Relaxed structures: Co3N

A uniaxial stress strained Co3N along [0001]. Positive strain is tensile. The atoms and the rest of the lattice relaxed, so that the only stress is the imposed one.

Co3N (P6322), -0.75% uniaxial strain along [0001], spin-polarized, relaxed in r2SCAN:
{"group": "P6_322", "cell": {"a": 4.547, "c": 4.244}, "sites": [["Co", "6g", 0, 0.3241, 0], ["N", "2c", "1/3", "2/3", 0.25]]}

Co3N (P6322), -0.75% uniaxial strain along [0001], spin-polarized, relaxed in PBEsol:
{"group": "P6_322", "cell": {"a": 4.478, "c": 4.241}, "sites": [["Co", "6g", 0, 0.3253, 0], ["N", "2c", "1/3", "2/3", 0.25]]}

Co3N (P6322), -0.75% uniaxial strain along [0001], spin-polarized, relaxed in HSE06 (doubtful):
{"group": "P6_322", "cell": {"a": 4.853, "c": 4.361}, "sites": [["Co", "6g", 0, 0.3407, 0], ["N", "2c", "1/3", "2/3", 0.25]]}

Co3N (P6322), +0.75% uniaxial strain along [0001], spin-polarized, relaxed in r2SCAN:
{"group": "P6_322", "cell": {"a": 4.522, "c": 4.308}, "sites": [["Co", "6g", 0, 0.3246, 0], ["N", "2c", "1/3", "2/3", 0.25]]}

Co3N (P6322), +0.75% uniaxial strain along [0001], spin-polarized, relaxed in PBEsol:
{"group": "P6_322", "cell": {"a": 4.454, "c": 4.305}, "sites": [["Co", "6g", 0, 0.3256, 0], ["N", "2c", "1/3", "2/3", 0.25]]}

Co3N (P6322), +0.75% uniaxial strain along [0001], spin-polarized, relaxed in HSE06 (doubtful):
{"group": "P6_322", "cell": {"a": 4.83, "c": 4.427}, "sites": [["Co", "6g", 0, 0.3418, 0], ["N", "2c", "1/3", "2/3", 0.25]]}

Co3N (P6322), +1.5% uniaxial strain along [0001], spin-polarized, relaxed in r2SCAN:
{"group": "P6_322", "cell": {"a": 4.51, "c": 4.34}, "sites": [["Co", "6g", 0, 0.3249, 0], ["N", "2c", "1/3", "2/3", 0.25]]}

Co3N (P6322), +1.5% uniaxial strain along [0001], spin-polarized, relaxed in PBEsol:
{"group": "P6_322", "cell": {"a": 4.442, "c": 4.337}, "sites": [["Co", "6g", 0, 0.3258, 0], ["N", "2c", "1/3", "2/3", 0.25]]}

Co3N (P6322), +1.5% uniaxial strain along [0001], other dimensions held, spin-polarized, relaxed in r2SCAN:
{"group": "P6_322", "cell": {"a": 4.534, "c": 4.34}, "sites": [["Co", "6g", 0, 0.3256, 0], ["N", "2c", "1/3", "2/3", 0.25]]}

Co3N (P6322), +1.5% uniaxial strain along [0001], other dimensions held, spin-polarized, relaxed in PBEsol:
{"group": "P6_322", "cell": {"a": 4.465, "c": 4.337}, "sites": [["Co", "6g", 0, 0.3266, 0], ["N", "2c", "1/3", "2/3", 0.25]]}
